Relaxed structures: Im-3m Na(111) on Pbcm CaNb2O4(010)

2 cells of Na(111) on 2 of CaNb2O4(010), with [10-1] along [001]; the film is strained by −1.4% and −1.5% in the plane and +1.3% along its normal. The learned potential PET-MAD placed the film on the substrate, for up to three pairs of terminations. DFT then relaxed up to 6 Å on each side of the interface, with the rest of the substrate held and the rest of the film rigid, and the same atoms of each slab alone.

The interface (Ca16Na20Nb32O64), relaxed in r2SCAN+rVV10:
132
Lattice="0 5.8308 0 -10.097 0 0 0 0 48" pbc="T T F"
Ca -9.211 4.374 6.531
Ca -4.162 4.374 6.531
O -10.051 0.006 7.891
O -5.003 0.006 7.891
O -10.049 2.904 7.89
O -5 2.904 7.89
O -7.516 4.37 7.875
O -2.467 4.37 7.875
O -7.547 1.453 7.96
O -2.498 1.453 7.96
Nb -8.359 0.007 9.211
Nb -3.31 0.007 9.211
Nb -5.87 1.455 9.179
Nb -0.821 1.455 9.179
Nb -8.358 2.902 9.21
Nb -3.309 2.902 9.21
Nb -5.856 4.37 9.171
Nb -0.808 4.37 9.171
O -7.506 1.455 10.502
O -2.458 1.455 10.502
O -10.072 2.923 10.521
O -5.024 2.923 10.521
O -7.525 4.371 10.48
O -2.476 4.371 10.48
O -10.074 5.822 10.522
O -5.026 5.822 10.522
Ca -9.131 1.458 12.109
Ca -4.082 1.458 12.109
Ca -6.015 4.373 12.194
Ca -0.966 4.373 12.194
O -5.087 0.027 13.788
O -0.039 0.027 13.788
O -5.087 2.888 13.788
O -0.039 2.888 13.788
O -7.61 4.373 13.813
O -2.561 4.373 13.813
O -7.64 1.458 13.855
O -2.592 1.458 13.855
Nb -6.786 0 15.121
Nb -1.738 0 15.121
Nb -6.786 2.915 15.121
Nb -1.738 2.915 15.121
Nb -9.293 4.373 15.077
Nb -4.245 4.373 15.077
Nb -9.293 1.458 15.166
Nb -4.245 1.458 15.166
O -7.61 1.458 16.43
O -2.561 1.458 16.43
O -7.64 4.373 16.387
O -2.592 4.373 16.387
O -5.087 2.942 16.455
O -0.039 2.942 16.455
O -5.087 5.804 16.455
O -0.039 5.804 16.455
Ca -6.015 1.458 18.048
Ca -0.966 1.458 18.048
Ca -9.131 4.373 18.134
Ca -4.082 4.373 18.134
O -10.058 0.027 19.728
O -5.01 0.027 19.728
O -10.058 2.888 19.728
O -5.01 2.888 19.728
O -7.505 1.458 19.795
O -2.457 1.458 19.795
O -7.536 4.373 19.752
O -2.487 4.373 19.752
Nb -5.852 4.373 21.017
Nb -0.804 4.373 21.017
Nb -8.359 0 21.061
Nb -3.311 0 21.061
Nb -5.852 1.458 21.106
Nb -0.804 1.458 21.106
Nb -8.359 2.915 21.061
Nb -3.311 2.915 21.061
O -7.505 4.373 22.327
O -2.457 4.373 22.327
O -7.536 1.458 22.37
O -2.487 1.458 22.37
O -10.058 2.942 22.395
O -5.01 2.942 22.395
O -10.058 5.804 22.395
O -5.01 5.804 22.395
Ca -9.131 1.458 23.988
Ca -4.082 1.458 23.988
Ca -6.015 4.373 24.074
Ca -0.966 4.373 24.074
O -5.082 0.022 25.657
O -0.035 0.025 25.658
O -7.639 1.462 25.718
O -2.59 1.462 25.719
O -5.082 2.898 25.658
O -0.034 2.9 25.657
O -7.617 4.375 25.679
O -2.568 4.379 25.681
Nb -1.739 0 26.984
Nb -9.293 1.464 27.026
Nb -4.244 1.46 27.027
Nb -6.787 2.923 26.983
Nb -1.738 2.926 26.983
Nb -9.29 4.377 26.968
Nb -4.241 4.377 26.969
Nb -6.786 5.828 26.981
O -7.624 4.377 28.237
O -2.575 4.377 28.239
O -0.048 0 28.32
O -7.609 1.458 28.303
O -2.558 1.466 28.305
O -5.097 2.924 28.32
O -0.046 2.935 28.316
O -5.095 5.819 28.316
Ca -5.989 1.448 29.774
Ca -0.937 1.477 29.781
Na -9.044 4.524 29.947
Na -3.996 4.249 29.952
Na -3.346 0.513 32.551
Na -8.352 2.573 32.559
Na -1.622 3.384 33.082
Na -6.704 5.56 33.132
Na -5.041 2.922 34.242
Na -0.029 0.222 34.252
Na -3.401 0.059 35.856
Na -8.447 3.107 35.852
Na -6.765 0.129 36.775
Na -1.716 3.045 36.775
Na -0.034 0.129 38.037
Na -5.083 3.044 38.037
Na -3.401 0.13 39.325
Na -8.449 3.045 39.325
Na -6.771 0.134 40.327
Na -1.722 3.049 40.327
Na -0.045 0.134 41.566
Na -5.093 3.049 41.566

The strained slab of Im-3m Na(111) alone (Na20), relaxed in r2SCAN+rVV10:
20
Lattice="0 5.8308 0 -10.097 0 0 0 0 24" pbc="T T F"
Na -0.029 0.137 6.645
Na -5.095 3.059 6.655
Na -3.406 0.14 7.968
Na -8.462 3.055 7.982
Na -6.775 0.141 8.88
Na -1.729 3.053 8.883
Na -0.043 0.143 10.211
Na -5.096 3.055 10.213
Na -3.409 0.139 11.51
Na -8.456 3.054 11.517
Na -6.776 0.139 12.563
Na -1.727 3.054 12.563
Na -0.045 0.138 13.826
Na -5.093 3.054 13.826
Na -3.412 0.139 15.113
Na -8.46 3.055 15.113
Na -6.782 0.143 16.116
Na -1.733 3.059 16.116
Na -0.056 0.143 17.355
Na -5.104 3.059 17.355

The interface (Ca16Na20Nb32O64), relaxed in r2SCAN+rVV10:
132
Lattice="0 5.8308 0 -10.097 0 0 0 0 50.4" pbc="T T F"
Ca -5.861 1.464 7.626
Ca -0.813 1.464 7.626
O -10.082 0.055 9.139
O -5.033 0.055 9.139
O -7.5 1.456 9.133
O -2.452 1.456 9.133
O -10.079 2.857 9.142
O -5.031 2.857 9.142
O -7.522 4.369 9.131
O -2.473 4.369 9.131
Nb -8.366 2.927 10.391
Nb -3.318 2.927 10.391
Nb -5.858 4.371 10.356
Nb -0.809 4.371 10.356
Nb -8.366 5.815 10.389
Nb -3.317 5.815 10.389
Nb -5.865 1.456 10.514
Nb -0.817 1.456 10.514
O -7.565 1.456 11.716
O -2.516 1.456 11.716
O -7.514 4.372 11.663
O -2.466 4.372 11.663
O -10.054 2.955 11.757
O -5.005 2.955 11.757
O -10.053 5.791 11.756
O -5.004 5.791 11.756
Ca -9.131 1.458 13.333
Ca -4.082 1.458 13.333
Ca -6.015 4.373 13.419
Ca -0.966 4.373 13.419
O -5.087 0.027 15.013
O -0.039 0.027 15.013
O -5.087 2.888 15.013
O -0.039 2.888 15.013
O -7.61 4.373 15.037
O -2.561 4.373 15.037
O -7.64 1.458 15.08
O -2.592 1.458 15.08
Nb -6.786 0 16.346
Nb -1.738 0 16.346
Nb -6.786 2.915 16.346
Nb -1.738 2.915 16.346
Nb -9.293 4.373 16.302
Nb -4.245 4.373 16.302
Nb -9.293 1.458 16.391
Nb -4.245 1.458 16.391
O -7.64 4.373 17.612
O -2.592 4.373 17.612
O -7.61 1.458 17.655
O -2.561 1.458 17.655
O -5.087 2.942 17.68
O -0.039 2.942 17.68
O -5.087 5.804 17.68
O -0.039 5.804 17.68
Ca -6.015 1.458 19.273
Ca -0.966 1.458 19.273
Ca -9.131 4.373 19.359
Ca -4.082 4.373 19.359
O -10.058 0.027 20.953
O -5.01 0.027 20.953
O -7.505 1.458 21.02
O -2.457 1.458 21.02
O -10.058 2.888 20.953
O -5.01 2.888 20.953
O -7.536 4.373 20.977
O -2.487 4.373 20.977
Nb -5.852 4.373 22.241
Nb -0.804 4.373 22.241
Nb -8.359 0 22.286
Nb -3.311 0 22.286
Nb -5.852 1.458 22.331
Nb -0.804 1.458 22.331
Nb -8.359 2.915 22.286
Nb -3.311 2.915 22.286
O -7.536 1.458 23.595
O -2.487 1.458 23.595
O -10.058 2.942 23.619
O -5.01 2.942 23.619
O -7.505 4.373 23.552
O -2.457 4.373 23.552
O -10.058 5.804 23.619
O -5.01 5.804 23.619
Ca -9.131 1.458 25.213
Ca -4.082 1.458 25.213
Ca -6.015 4.373 25.299
Ca -0.966 4.373 25.299
O -5.09 0.034 26.879
O -0.041 0.032 26.878
O -5.09 2.883 26.878
O -0.042 2.881 26.879
O -7.598 4.374 26.906
O -2.549 4.372 26.906
O -7.644 1.457 26.953
O -2.595 1.458 26.952
Nb -9.291 4.371 28.148
Nb -4.243 4.374 28.148
Nb -6.785 0.007 28.224
Nb -1.737 0.005 28.22
Nb -6.786 2.91 28.22
Nb -1.736 2.908 28.223
Nb -9.292 1.457 28.266
Nb -4.244 1.458 28.266
O -7.615 1.458 29.506
O -2.566 1.456 29.506
O -5.079 2.961 29.537
O -0.032 2.954 29.539
O -7.649 4.372 29.492
O -2.6 4.374 29.492
O -5.08 5.792 29.539
O -0.03 5.784 29.536
Na -1.025 1.388 31.077
Na -6.074 1.525 31.079
Ca -9.189 4.372 31.081
Ca -4.139 4.374 31.08
Na -1.697 3.264 33.818
Na -6.731 5.443 33.819
Na -3.366 0.314 34.381
Na -8.421 2.557 34.365
Na -5.028 2.986 35.5
Na -10.067 5.707 35.492
Na -6.709 0.024 37.127
Na -1.657 2.831 37.125
Na -8.393 2.884 38.041
Na -3.345 5.8 38.041
Na -5.027 2.884 39.303
Na -10.075 5.799 39.303
Na -1.66 2.885 40.591
Na -6.709 5.8 40.591
Na -8.387 2.889 41.593
Na -3.339 5.804 41.593
Na -5.016 2.889 42.833
Na -10.065 5.804 42.833
